Relaxed surfaces of Cr7C3 (Pnma)

Miller indices refer to the conventional cell with roughly a = 4.5 Å, b = 6.8 Å, c = 12.0 Å. A slab's termination, or an adsorbate's site, needn't be the most stable one. Unless it was free, the lattice is the bulk crystal's, which may come from another functional.

A (100) slab (36 C and 84 Cr atoms), relaxed in PBEsol:
120
Lattice="6.8525 0 0 0 11.9342 0 0 0 28.1522" pbc="T T F"
Cr 5.139 7.571 7.654
Cr 3.977 9.609 7.682
Cr 6.301 9.609 7.682
C 0.239 7.736 7.76
C 3.187 7.736 7.76
C 5.139 11.244 7.759
Cr 1.713 9.297 8.392
Cr 3.732 5.788 8.562
Cr 6.546 5.788 8.562
Cr 0.358 11.718 8.554
Cr 3.069 11.718 8.554
Cr 1.713 7.009 8.741
Cr 5.139 0.931 8.751
Cr 5.139 3.375 8.801
C 3.542 1.895 9.103
C 6.736 1.895 9.103
C 1.713 5.121 9.165
Cr 3.86 8.178 9.641
Cr 6.419 8.178 9.641
C 5.139 6.64 9.695
C 0.244 10.068 9.685
C 3.183 10.068 9.685
Cr 5.139 10.464 9.654
Cr 1.713 1.552 9.769
Cr 0.472 3.688 9.814
Cr 2.954 3.688 9.814
Cr 5.139 4.977 10.703
Cr 1.713 8.399 10.74
Cr 1.713 10.911 10.685
Cr 3.802 0.426 10.767
Cr 6.476 0.426 10.767
Cr 5.139 2.507 10.817
Cr 0.485 6.078 10.774
Cr 2.942 6.078 10.774
C 1.713 0.759 11.57
C 3.635 4.083 11.641
C 6.644 4.083 11.641
Cr 5.139 7.376 11.63
Cr 3.821 9.74 11.63
Cr 6.458 9.74 11.63
C 0.217 7.792 11.888
C 3.21 7.792 11.888
C 5.139 11.26 11.867
Cr 0.475 2.264 12.18
Cr 2.951 2.264 12.18
Cr 1.713 4.42 12.176
Cr 1.713 9.528 12.932
Cr 5.139 0.993 12.988
Cr 5.139 3.548 13.014
Cr 3.86 5.653 12.98
Cr 6.419 5.653 12.98
Cr 1.713 6.987 12.992
Cr 0.47 11.724 12.961
Cr 2.956 11.724 12.961
Cr 3.864 8.205 13.743
Cr 6.414 8.205 13.743
Cr 5.139 10.46 13.737
C 3.636 1.855 13.993
C 6.643 1.855 13.993
C 1.713 5.238 13.959
C 5.139 6.697 14.193
C 0.21 10.079 14.16
C 3.216 10.079 14.16
Cr 1.713 1.474 14.415
Cr 0.438 3.729 14.409
Cr 2.988 3.729 14.409
Cr 1.713 8.386 15.138
Cr 3.897 0.21 15.191
Cr 6.382 0.21 15.191
Cr 5.139 2.407 15.22
Cr 5.139 4.948 15.16
Cr 0.434 6.281 15.172
Cr 2.993 6.281 15.172
Cr 1.713 10.941 15.165
Cr 5.139 7.514 15.977
Cr 3.901 9.67 15.972
Cr 6.378 9.67 15.972
C 1.713 0.674 16.285
C 3.643 4.142 16.264
C 6.636 4.142 16.264
Cr 0.394 2.194 16.522
Cr 3.032 2.194 16.522
Cr 1.713 4.558 16.522
C 0.209 7.852 16.511
C 3.218 7.852 16.511
C 5.139 11.175 16.582
Cr 1.713 9.428 17.335
Cr 5.139 3.536 17.412
Cr 3.911 5.857 17.378
Cr 6.368 5.857 17.378
Cr 1.713 6.957 17.45
Cr 0.376 11.508 17.385
Cr 3.05 11.508 17.385
Cr 5.139 1.023 17.467
Cr 3.898 8.247 18.338
Cr 6.38 8.247 18.338
Cr 5.139 10.383 18.383
Cr 1.713 1.47 18.499
C 3.67 1.866 18.468
C 6.609 1.866 18.468
Cr 0.434 3.757 18.511
Cr 2.993 3.757 18.511
C 1.713 5.294 18.458
C 5.139 6.813 18.988
C 0.116 10.04 19.049
C 3.31 10.04 19.049
Cr 5.139 4.925 19.411
Cr 1.713 8.559 19.351
Cr 1.713 11.003 19.401
Cr 3.784 0.217 19.598
Cr 6.495 0.217 19.598
Cr 0.306 6.146 19.59
Cr 3.12 6.146 19.59
Cr 5.139 2.637 19.76
C 1.713 0.69 20.393
C 3.666 4.198 20.393
C 6.613 4.198 20.393
Cr 0.551 2.325 20.47
Cr 2.875 2.325 20.47
Cr 1.713 4.363 20.498

A (001) slab (12 C and 28 Cr atoms), relaxed in PBEsol:
40
Lattice="4.4452 0 0 0 6.8525 0 0 0 25.1471" pbc="T T F"
Cr 3.341 1.713 7.356
Cr 1.991 3.867 7.443
Cr 1.991 6.412 7.443
C 0.199 0.165 7.859
C 0.199 3.261 7.859
Cr 4.173 5.139 8.043
Cr 1.219 1.713 8.498
C 2.394 5.139 8.873
Cr 3.346 0.469 9.408
Cr 3.346 2.957 9.408
Cr 1.087 3.885 9.809
Cr 1.087 6.393 9.809
C 2.017 1.713 10.324
Cr 3.249 5.139 10.607
Cr 0.237 1.713 11.12
C 4.283 3.649 11.428
C 4.283 6.629 11.428
Cr 2.454 0.446 11.845
Cr 2.454 2.98 11.845
Cr 1.106 5.139 12.011
Cr 3.329 5.139 13.136
Cr 0.231 0.446 13.302
Cr 0.231 2.98 13.302
C 2.06 3.649 13.72
C 2.06 6.629 13.72
Cr 2.459 1.713 14.027
Cr 1.027 5.139 14.54
C 4.24 1.713 14.823
Cr 3.309 3.885 15.338
Cr 3.309 6.393 15.338
Cr 1.123 0.469 15.739
Cr 1.123 2.957 15.739
C 0.171 5.139 16.274
Cr 3.441 1.713 16.649
Cr 1.951 5.139 17.104
C 2.421 0.165 17.288
C 2.421 3.261 17.288
Cr 4.214 3.867 17.705
Cr 4.214 6.412 17.705
Cr 1.119 1.713 17.791

A (101) slab (36 C and 84 Cr atoms), relaxed in PBEsol:
120
Lattice="6.8525 0 0 0 12.7352 0 0 0 26.5424" pbc="T T F"
Cr 1.713 9.081 7.246
C 5.139 5.954 7.513
C 1.713 12.665 7.619
Cr 5.139 4.103 7.909
Cr 3.995 7.568 7.903
Cr 6.284 7.568 7.903
Cr 0.445 11.272 8.047
Cr 2.982 11.272 8.047
Cr 0.412 1.242 8.125
Cr 3.014 1.242 8.125
C 3.542 3.165 8.184
C 6.736 3.165 8.184
Cr 0.364 5.33 8.174
Cr 3.062 5.33 8.174
Cr 5.139 9.771 8.442
C 0.232 9.327 8.474
C 3.195 9.327 8.474
Cr 5.139 12.314 8.477
Cr 1.713 7.548 8.747
Cr 1.713 3.254 8.806
Cr 5.139 1.985 9.216
Cr 5.139 6.169 9.55
C 3.709 0.325 9.657
C 6.57 0.325 9.657
C 0.239 6.543 9.768
C 3.187 6.543 9.768
Cr 1.713 9.849 9.783
Cr 1.713 12.527 9.816
Cr 3.823 4.035 10.059
Cr 6.455 4.035 10.059
Cr 3.848 8.407 10.181
Cr 6.431 8.407 10.181
Cr 3.848 11.104 10.284
Cr 6.43 11.104 10.284
Cr 1.713 5.384 10.451
Cr 0.462 1.833 10.709
Cr 2.965 1.833 10.709
C 1.713 3.435 10.741
C 5.139 9.707 11.04
Cr 5.139 0.368 11.092
Cr 1.713 7.753 11.297
C 1.713 11.157 11.271
C 5.139 4.68 11.48
Cr 3.84 6.216 11.676
Cr 6.439 6.216 11.676
Cr 5.139 2.716 11.91
Cr 0.464 9.783 12.143
Cr 2.962 9.783 12.143
Cr 0.468 3.898 12.318
Cr 2.958 3.898 12.318
Cr 0.467 12.409 12.263
Cr 2.959 12.409 12.263
C 3.653 1.529 12.535
C 6.626 1.529 12.535
Cr 5.139 8.319 12.477
Cr 5.139 10.944 12.599
C 0.23 7.834 12.695
C 3.196 7.834 12.695
Cr 1.713 5.979 13.008
Cr 1.713 1.758 13.054
Cr 5.139 0.55 13.534
Cr 5.139 4.77 13.489
C 3.656 11.43 13.848
C 6.623 11.43 13.848
Cr 1.713 8.32 13.944
C 0.227 5 14.007
C 3.2 5 14.007
Cr 1.713 10.945 14.066
Cr 3.894 2.631 14.224
Cr 6.385 2.631 14.224
Cr 3.893 6.855 14.279
Cr 6.386 6.855 14.279
Cr 3.891 9.481 14.399
Cr 6.388 9.481 14.399
Cr 1.713 3.812 14.632
Cr 0.414 0.313 14.866
Cr 3.013 0.313 14.866
C 1.713 1.849 15.062
Cr 5.139 11.511 15.245
C 5.139 8.107 15.272
Cr 1.713 6.161 15.45
C 1.713 9.557 15.503
C 5.139 3.094 15.802
Cr 3.888 4.696 15.834
Cr 6.391 4.696 15.834
Cr 5.139 1.145 16.091
Cr 0.422 8.16 16.259
Cr 3.004 8.16 16.259
Cr 0.422 10.857 16.361
Cr 3.005 10.857 16.361
Cr 0.397 2.494 16.483
Cr 3.029 2.494 16.483
Cr 5.139 6.737 16.726
Cr 5.139 9.415 16.76
C 3.666 12.721 16.775
C 6.613 12.721 16.775
C 0.283 6.203 16.886
C 3.144 6.203 16.886
Cr 1.713 0.36 16.992
Cr 1.713 4.544 17.327
Cr 5.139 3.274 17.736
Cr 5.139 11.716 17.796
Cr 1.713 6.95 18.066
Cr 1.713 9.493 18.1
C 3.658 9.937 18.068
C 6.621 9.937 18.068
Cr 3.79 1.199 18.368
Cr 6.488 1.199 18.368
C 0.116 3.363 18.358
C 3.31 3.363 18.358
Cr 3.838 5.287 18.417
Cr 6.44 5.287 18.417
Cr 3.871 7.992 18.496
Cr 6.408 7.992 18.496
Cr 1.713 2.426 18.633
Cr 0.569 11.695 18.64
Cr 2.857 11.695 18.64
C 5.139 6.599 18.923
C 1.713 0.575 19.029
Cr 5.139 10.183 19.296

A (011) slab (24 C and 56 Cr atoms), relaxed in PBEsol:
80
Lattice="4.4452 0 0 0 13.7616 0 0 0 25.1023" pbc="T T F"
Cr 1.192 1.87 7.294
Cr 1.031 8.75 7.294
Cr 4.085 6.596 7.416
Cr 2.583 13.476 7.416
C 0.145 0.191 7.516
Cr 4.277 3.963 7.523
C 2.078 7.072 7.516
Cr 2.391 10.844 7.523
C 2.515 3.309 7.925
C 4.153 10.19 7.925
Cr 1.917 5.178 8.069
Cr 0.306 12.059 8.069
Cr 3.471 1.673 8.451
Cr 3.197 8.554 8.451
C 0.091 5.36 8.874
C 2.132 12.241 8.874
Cr 1.247 0.425 9.286
Cr 0.976 7.306 9.286
Cr 1.201 2.899 9.41
Cr 1.021 9.78 9.41
Cr 3.386 3.912 9.784
Cr 3.282 10.793 9.784
Cr 3.199 6.431 9.915
Cr 3.468 13.312 9.915
C 4.328 1.585 10.28
C 2.34 8.465 10.28
Cr 1.116 5.138 10.562
Cr 1.106 12.019 10.562
Cr 2.531 1.656 11.088
Cr 4.136 8.537 11.088
C 2.086 3.599 11.351
C 0.137 10.48 11.351
C 0.113 6.605 11.477
C 2.109 13.486 11.477
Cr 0.271 2.938 11.781
Cr 1.951 9.819 11.781
Cr 0.293 0.394 11.875
Cr 1.93 7.275 11.875
Cr 3.337 5.092 12.016
Cr 3.331 11.973 12.016
Cr 1.108 5.144 13.086
Cr 1.115 12.025 13.086
Cr 2.515 2.961 13.228
Cr 4.153 9.842 13.228
Cr 2.494 0.417 13.322
Cr 4.174 7.298 13.322
C 4.332 3.631 13.625
C 2.336 10.512 13.625
C 2.36 6.637 13.751
C 4.308 13.518 13.751
Cr 0.309 1.7 14.014
Cr 1.914 8.58 14.014
Cr 3.329 5.099 14.54
Cr 3.339 11.979 14.54
C 2.105 1.771 14.822
C 0.117 8.652 14.822
Cr 1.246 3.805 15.187
Cr 0.977 10.686 15.187
Cr 1.06 6.324 15.319
Cr 1.163 13.205 15.319
Cr 3.424 0.457 15.692
Cr 3.244 7.338 15.692
Cr 3.469 2.931 15.817
Cr 3.199 9.811 15.817
C 4.354 4.876 16.228
C 2.313 11.757 16.228
Cr 1.248 1.683 16.651
Cr 0.974 8.563 16.651
Cr 2.528 5.058 17.033
Cr 4.139 11.939 17.033
C 0.292 0.047 17.177
C 1.93 6.927 17.177
C 2.368 3.164 17.587
Cr 0.168 6.273 17.58
C 4.3 10.045 17.587
Cr 2.055 13.154 17.58
Cr 0.361 3.641 17.687
Cr 1.862 10.522 17.687
Cr 3.415 1.486 17.808
Cr 3.253 8.367 17.808

A (111) slab (36 C and 84 Cr atoms), relaxed in PBEsol:
120
Lattice="8.168 0 0 2.4192 12.5033 0 0 0 24.2866" pbc="T T F"
Cr 6.853 0.091 7.545
Cr 5.991 2.207 7.488
C 7.901 1.811 7.618
Cr 7.874 3.943 7.595
Cr 6.654 6.475 7.599
Cr 4.288 7.746 7.585
Cr 4.799 10.294 7.649
C 5.4 12.108 7.555
Cr 1.171 0.3 7.704
Cr 3.602 3.434 7.695
C 4.782 5.89 7.688
C 3.132 9.28 7.709
Cr 8.672 9.944 7.66
C 1.807 4.391 7.916
Cr 9.012 6.106 7.908
C 8.235 7.932 7.887
Cr 6.495 8.742 8.307
Cr 3.56 1.215 8.407
Cr 1.35 2.544 8.399
Cr 7.008 11.368 8.358
Cr 3.113 5.753 8.722
Cr 1.97 8.098 8.737
Cr 5.452 4.498 8.785
Cr 2.458 10.683 8.794
C 7.308 5.199 9.006
C 4.993 2.58 9.089
C 8.894 11.571 9.158
C 2.004 1.17 9.643
Cr 7.202 2.83 9.558
Cr 5.325 6.904 9.574
Cr 4.235 9.163 9.618
C 6.049 10.186 9.59
Cr 8.203 0.576 9.662
Cr 5.651 0.792 9.694
Cr 4.738 11.724 9.667
Cr 3.207 3.429 9.845
Cr 0.898 4.644 9.8
Cr 7.871 7.037 9.772
Cr 8.386 9.645 9.812
C 3.393 7.349 9.99
C 3.188 10.996 10.645
Cr 1.167 2.42 10.949
Cr 6.4 8.736 10.946
Cr 6.761 5.052 10.96
Cr 4.233 5.284 11.036
Cr 1.881 6.618 10.997
Cr 6.867 11.32 11.032
Cr 3.408 1.115 11.051
Cr 5.241 2.962 11.081
Cr 2.306 9.218 11.095
Cr 9.415 11.493 11.148
C 2.301 4.678 11.225
C 8.761 8.15 11.178
C 7.595 3.311 11.539
C 5.963 6.821 11.516
C 5.244 0.566 11.624
Cr 7.028 1.432 11.823
Cr 4.167 7.666 11.816
Cr 1.124 0.076 11.887
Cr 4.623 10.271 11.889
Cr 8.865 4.641 12.399
Cr 7.785 6.949 12.397
Cr 2.961 3.285 12.463
Cr 8.241 9.555 12.471
C 2.393 1.407 12.748
C 4.745 4.151 12.662
C 6.445 10.4 12.77
C 7.687 0.039 13.061
Cr 2.993 5.727 13.139
C 3.647 9.07 13.108
Cr 4.748 1.755 13.205
Cr 6.581 3.602 13.236
Cr 1.934 8.002 13.192
Cr 0.654 2.298 13.337
Cr 5.541 5.901 13.255
Cr 6.008 8.485 13.341
Cr 2.359 10.602 13.289
Cr 8.175 11.936 13.251
Cr 5.647 12.169 13.326
C 9.22 6.225 13.642
C 9.015 9.872 14.297
Cr 6.782 1.288 14.442
Cr 0.922 0.073 14.487
Cr 4.022 7.575 14.474
Cr 4.537 10.183 14.515
C 7.985 3.547 14.643
Cr 4.338 3.925 14.593
Cr 1.786 4.141 14.624
Cr 7.67 5.496 14.619
Cr 2.786 1.887 14.729
C 6.359 7.035 14.697
Cr 8.173 8.057 14.668
Cr 7.083 10.317 14.713
C 3.514 5.649 15.129
C 4.996 2.137 15.197
C 5.1 12.022 15.28
Cr 4.537 0.22 15.502
Cr 1.782 6.538 15.493
Cr 2.27 9.122 15.55
Cr 9.295 11.467 15.565
Cr 0.471 2.173 15.888
Cr 6.429 3.502 15.879
Cr 5.4 5.853 15.929
Cr 5.913 8.478 15.979
C 8.182 0.326 16.371
C 4.173 9.288 16.4
Cr 3.396 11.114 16.379
Cr 6.387 1.283 16.592
Cr 8.817 4.417 16.582
Cr 7.609 6.926 16.637
Cr 3.736 7.277 16.627
C 9.276 7.94 16.577
C 7.626 11.331 16.598
Cr 2.115 0.774 16.692
C 2.088 2.906 16.669
Cr 3.135 4.626 16.742
C 7.008 5.112 16.731
Cr 8.12 9.474 16.701
Cr 5.754 10.745 16.688
Cr 3.998 2.51 16.798

A (102) slab (36 C and 84 Cr atoms), relaxed in PBEsol:
120
Lattice="6.8525 0 0 0 14.8817 0 0 0 24.3306" pbc="T T F"
Cr 0.541 2.912 7.521
Cr 2.885 2.912 7.521
C 1.713 14.084 7.542
C 1.713 4.54 7.626
Cr 3.693 5.329 7.643
Cr 6.585 5.329 7.643
Cr 1.713 8.691 7.605
Cr 5.139 1.428 7.676
C 0.177 10.76 7.738
C 3.249 10.76 7.738
Cr 5.139 11.116 7.664
Cr 0.332 12.74 7.667
Cr 3.094 12.74 7.667
Cr 5.139 7.31 7.913
C 0.233 7.437 7.961
C 3.193 7.437 7.961
Cr 5.139 13.664 8.24
Cr 0.41 0.381 8.321
Cr 3.016 0.381 8.321
Cr 1.713 6.281 8.506
Cr 5.139 3.463 8.701
Cr 3.847 9.232 8.79
Cr 6.431 9.232 8.79
Cr 1.713 10.708 8.862
C 5.139 5.432 9.018
C 3.648 2.176 9.146
C 6.631 2.176 9.146
Cr 0.504 4.294 9.598
Cr 2.922 4.294 9.598
Cr 3.842 11.771 9.623
Cr 6.437 11.771 9.623
C 3.666 13.864 9.571
C 6.613 13.864 9.571
Cr 1.713 2.078 9.695
Cr 1.713 13.324 9.658
Cr 5.139 0.857 9.845
Cr 3.826 6.744 9.821
Cr 6.453 6.744 9.821
Cr 1.713 8.341 9.872
C 5.139 10.215 9.997
C 1.713 11.617 10.627
Cr 5.139 13.505 10.894
Cr 0.449 0.173 11.036
Cr 2.977 0.173 11.036
Cr 5.139 4.833 10.979
Cr 1.713 6.072 10.999
Cr 5.139 8.532 11.03
Cr 3.868 2.617 11.113
Cr 6.411 2.617 11.113
C 0.219 8.029 11.248
C 3.207 8.029 11.248
Cr 0.467 10.056 11.156
Cr 2.959 10.056 11.156
C 1.713 1.627 11.615
C 0.208 4.843 11.552
C 3.218 4.843 11.552
Cr 5.139 11.089 11.775
Cr 1.713 3.573 11.914
Cr 0.457 12.579 11.909
Cr 2.969 12.579 11.909
Cr 5.139 0.686 12.416
Cr 3.884 6.562 12.422
Cr 6.395 6.562 12.422
Cr 1.713 8.052 12.556
C 5.139 2.632 12.716
C 3.635 14.298 12.779
C 6.644 14.298 12.779
C 3.645 11.112 13.082
C 6.634 11.112 13.082
Cr 0.442 1.642 13.218
Cr 2.985 1.642 13.218
Cr 3.893 9.085 13.174
Cr 6.385 9.085 13.174
Cr 3.875 4.086 13.294
Cr 6.403 4.086 13.294
Cr 1.713 10.609 13.301
Cr 5.139 13.069 13.331
Cr 1.713 5.636 13.437
Cr 1.713 14.308 13.352
C 5.139 7.524 13.704
C 1.713 8.926 14.334
Cr 1.713 3.402 14.486
Cr 5.139 10.8 14.459
Cr 0.4 12.397 14.509
Cr 3.026 12.397 14.509
Cr 5.139 2.181 14.636
Cr 5.139 5.817 14.673
Cr 0.416 7.37 14.707
Cr 3.011 7.37 14.707
Cr 3.93 14.847 14.732
Cr 6.348 14.847 14.732
C 0.239 5.277 14.759
C 3.187 5.277 14.759
C 0.221 2.083 15.185
C 3.205 2.083 15.185
C 1.713 13.709 15.313
Cr 5.139 8.433 15.468
Cr 0.421 9.909 15.541
Cr 3.005 9.909 15.541
Cr 1.713 0.796 15.63
Cr 5.139 12.86 15.825
Cr 3.837 3.878 16.009
Cr 6.442 3.878 16.009
Cr 1.713 5.477 16.091
C 3.659 11.704 16.37
C 6.619 11.704 16.37
Cr 1.713 11.831 16.417
C 3.603 8.38 16.593
C 6.675 8.38 16.593
Cr 1.713 2.831 16.655
Cr 3.758 6.4 16.664
Cr 6.52 6.4 16.664
Cr 1.713 8.025 16.666
Cr 5.139 10.45 16.725
Cr 0.267 13.812 16.688
Cr 3.159 13.812 16.688
C 5.139 14.601 16.705
Cr 3.967 1.347 16.81
Cr 6.312 1.347 16.81
C 5.139 5.057 16.789

A (110) slab (36 C and 84 Cr atoms), relaxed in PBEsol:
120
Lattice="8.168 0 0 0 11.9342 0 0 0 25.9704" pbc="T T F"
Cr 4.848 0.354 7.445
Cr 0.473 11.87 7.457
C 3.154 11.309 7.644
Cr 6.974 1.631 7.767
C 0.82 1.95 7.828
Cr 4.258 9.74 7.948
C 0.06 9.971 8.189
Cr 6.599 8.545 8.348
Cr 6.507 10.923 8.349
Cr 2.402 0.971 8.406
Cr 2.318 3.313 8.411
Cr 8.116 3.665 8.363
C 4.145 4.03 8.527
C 4.722 7.979 8.622
Cr 4.681 2.224 8.822
Cr 0.797 8.24 8.766
Cr 7.899 6.078 9.002
Cr 1.96 10.42 8.954
Cr 3.631 5.749 9.132
C 6.044 0.722 9.188
Cr 5.889 4.396 9.37
C 1.839 6.653 9.364
Cr 0.178 0.339 9.504
Cr 4.253 11.66 9.525
Cr 3.084 8.218 9.661
C 3.155 1.842 10.036
Cr 5.443 7 10.092
C 7.293 7.713 10.062
Cr 5.301 9.53 10.11
Cr 6.834 2.242 10.218
Cr 1.207 2.472 10.244
C 7.741 4.032 10.21
Cr 1.335 4.979 10.214
Cr 7.842 9.721 10.247
C 3.352 10.108 10.428
Cr 3.553 3.734 10.634
Cr 2.276 0.231 10.847
C 4.947 5.24 10.908
Cr 6.384 11.689 10.914
Cr 0.865 7.436 11.003
Cr 7.199 5.666 11.287
Cr 3.153 6.259 11.325
C 0.539 11.209 11.254
Cr 4.583 1.487 11.393
Cr 1.829 9.684 11.57
C 2.014 4.057 11.841
Cr 5.671 3.718 12.024
Cr 6.748 8.197 11.981
Cr 4.226 8.424 11.979
C 5.912 10.022 12.002
Cr 0.036 0.98 12.086
C 6.413 1.845 12.12
Cr 0.057 3.499 12.13
Cr 4.13 10.937 12.09
C 2.293 7.875 12.31
Cr 2.34 2.201 12.494
Cr 5.256 6.229 12.673
Cr 1.164 5.647 12.757
Cr 7.74 10.422 12.796
C 3.618 0.716 12.967
C 7.581 6.683 13.004
Cr 3.458 4.455 13.174
Cr 1.866 11.614 13.213
Cr 5.943 0.262 13.297
Cr 0.69 8.168 13.477
C 0.737 1.908 13.661
Cr 2.973 9.466 13.84
Cr 7.068 4.97 13.881
Cr 2.994 6.947 13.884
C 4.785 7.812 13.851
Cr 5.527 9.686 13.947
Cr 4.451 2.229 13.99
Cr 6.972 2.456 13.991
C 5.287 4.055 13.968
C 1.017 10.024 14.129
Cr 1.201 3.717 14.4
Cr 8.046 0.291 14.646
Cr 6.616 7.454 14.577
C 2.491 5.242 14.717
Cr 3.999 11.633 14.683
Cr 2.166 1.469 14.968
Cr 4.815 5.722 15.057
Cr 0.754 6.198 15.123
C 6.252 11.207 15.062
Cr 7.645 9.701 15.336
C 7.847 4.14 15.542
Cr 3.356 3.754 15.724
Cr 1.823 8.439 15.726
Cr 4.364 8.209 15.753
C 3.457 9.999 15.76
Cr 1.695 10.946 15.757
Cr 5.756 1.033 15.878
C 3.906 1.746 15.909
Cr 5.898 3.563 15.86
C 8.043 7.809 15.935
Cr 8.114 2.251 16.309
Cr 6.946 5.693 16.445
Cr 2.852 6.306 16.466
C 1.191 0.685 16.606
Cr 5.309 10.363 16.601
C 5.155 6.689 16.783
Cr 7.568 11.716 16.838
Cr 3.3 0.111 16.968
Cr 1.07 4.453 17.017
Cr 6.517 8.191 17.148
Cr 2.233 2.273 17.205
C 6.476 2.012 17.349
C 7.053 9.997 17.444
Cr 4.6 2.578 17.623
Cr 4.691 4.956 17.622
Cr 0.629 6.938 17.564
Cr 0.713 9.28 17.559
Cr 3.082 9.632 17.607
C 2.971 4.004 17.781
Cr 6.94 3.773 18.022
C 2.21 7.917 18.142
Cr 4.224 7.599 18.203
C 8.044 5.342 18.327
Cr 2.557 5.903 18.513
Cr 6.35 6.321 18.525

A (112) slab (48 C and 112 Cr atoms), relaxed in PBEsol:
160
Lattice="8.168 0 0 -3.3296 14.0732 0 0 0 27.7482" pbc="T T F"
Cr 1.02 0.175 7.233
Cr 0.12 2.024 7.803
Cr 3.726 12.967 7.918
Cr 1.476 8.038 7.955
C 2.04 1.654 8.06
Cr -0.891 11.933 8.103
Cr 6.038 3.237 8.255
Cr 2.146 3.74 8.308
C -0.185 8.814 8.409
C 2.864 11.254 8.419
Cr 5.956 0.897 8.542
C -2.545 12.841 8.54
Cr 0.972 10.43 8.615
Cr 4.889 10.96 8.73
Cr 3.768 2.095 8.802
C 4.255 4.011 8.786
Cr 0.874 6.146 8.923
C -1.013 5.684 8.978
Cr 3.273 5.713 9.139
Cr 1.502 12.677 9.051
Cr -1.497 7.561 9.186
Cr -0.88 14.025 9.207
Cr 3.044 9.418 9.297
C 5.124 9.055 9.356
C 7.316 2.061 9.487
Cr 8.045 0.194 9.62
C 4.351 0.402 9.609
Cr -0.34 3.99 9.613
C 2.476 7.505 9.617
Cr -1.243 9.953 9.622
Cr 5.506 5.238 9.918
C -0.175 11.734 9.877
Cr 1.426 2.216 9.978
C 1.56 4.53 9.98
Cr 0.716 8.289 10.205
Cr 3.467 11.988 10.307
Cr 5.571 2.748 10.379
Cr 4.394 7.546 10.391
Cr -2.111 12.22 10.444
Cr 3.326 3.857 10.632
Cr 5.843 0.24 10.943
Cr 1.292 10.745 10.896
Cr -0.463 6.153 10.988
Cr 2.1 6.192 11.123
Cr 3.551 1.408 11.185
Cr 4.842 9.961 11.157
Cr 0.203 13.027 11.397
C 4.282 13.468 11.382
Cr 7.676 2.001 11.482
C 5.775 6.562 11.477
Cr -1.442 8.346 11.586
Cr 1.242 0.254 11.81
Cr 2.601 8.756 11.77
C 3.105 10.728 11.811
Cr 1.013 4.004 11.851
C 0.364 9.282 11.884
C 1.824 2.139 12.023
Cr 6.664 4.202 12.017
C 4.721 3.619 12.051
Cr -0.97 10.771 12.17
Cr 4.27 5.552 12.266
C 4.738 0.064 12.579
Cr 4.888 12.015 12.605
C -1.347 12.676 12.607
Cr 2.357 12.348 12.655
C 0.161 5.543 12.826
C 2.923 6.98 12.764
Cr 0.704 7.535 12.762
Cr 5.366 1.925 12.861
Cr 4.718 7.987 12.942
C 5.644 9.815 12.986
Cr 3.086 3.281 13.133
Cr 7.239 0.255 13.186
C 7.162 2.639 13.294
Cr 6.549 6.321 13.346
Cr 3.067 0.78 13.46
Cr 1.178 10.079 13.47
Cr 3.712 10.141 13.648
Cr 2.009 5.486 13.706
Cr 0.829 2.01 13.772
Cr -1.099 8.825 14.042
Cr 0.081 12.302 13.976
Cr 5.366 4.17 14.1
Cr -0.268 4.232 14.279
Cr -2.156 13.531 14.288
Cr 2.53 7.991 14.403
C 1.916 11.672 14.454
Cr -2.176 11.031 14.615
Cr 1.84 14.056 14.562
C 3.434 4.496 14.762
Cr 4.36 6.325 14.806
C 0.749 8.769 14.922
Cr 3.713 12.386 14.887
Cr 0.206 6.776 14.987
C 6.155 7.331 14.984
C 2.257 1.635 15.141
Cr 6.722 1.963 15.093
Cr 4.19 2.296 15.143
C 7.67 0.174 15.169
Cr 4.809 8.76 15.482
Cr 1.881 3.541 15.578
Cr 2.415 10.109 15.732
C 4.358 10.692 15.697
C -0.913 12.172 15.725
C 5.974 3.584 15.937
C 0.547 5.029 15.865
Cr -0.102 10.307 15.897
Cr -0.331 14.057 15.938
Cr 6.477 5.555 15.978
Cr 2.352 5.966 16.162
C 3.303 7.749 16.271
Cr 1.402 12.31 16.266
C 4.796 0.844 16.366
Cr 0.708 1.284 16.351
Cr 4.236 4.35 16.591
Cr -1.189 8.119 16.625
Cr -2.64 12.903 16.564
Cr 1.373 8.159 16.76
Cr 3.236 14.072 16.805
Cr -0.381 3.566 16.852
Cr -2.416 10.454 17.117
Cr 3.022 2.091 17.304
Cr 5.612 2.323 17.441
Cr 4.685 6.766 17.357
Cr 3.508 11.563 17.37
Cr 0.195 6.023 17.544
Cr 3.573 9.074 17.83
C -0.649 9.781 17.768
Cr -0.516 12.095 17.77
C 1.085 2.577 17.872
Cr 4.363 0.044 18.129
Cr 2.154 4.359 18.126
C -1.566 6.807 18.131
Cr 1.251 10.321 18.135
C 4.728 13.909 18.139
C 1.763 12.25 18.262
C 3.955 5.257 18.392
Cr 1.79 0.286 18.542
Cr 6.034 4.893 18.451
Cr 2.407 6.75 18.562
Cr 5.805 8.599 18.61
Cr 7.577 1.634 18.697
Cr 0.037 8.165 18.825
C 1.923 8.627 18.77
Cr -2.858 12.216 18.947
Cr 4.19 3.352 19.018
C 4.824 10.3 18.963
Cr -0.062 3.881 19.133
C 3.456 1.47 19.208
Cr 3.122 13.414 19.207
C 6.214 3.057 19.329
C 1.095 5.497 19.339
Cr -1.236 10.571 19.441
Cr 3.041 11.074 19.493
Cr 1.802 2.378 19.645
C -1.13 12.657 19.688
Cr 5.353 1.344 19.83
Cr -0.565 6.273 19.793
Cr 0.791 12.287 19.945
Cr 3.22 0.063 20.515
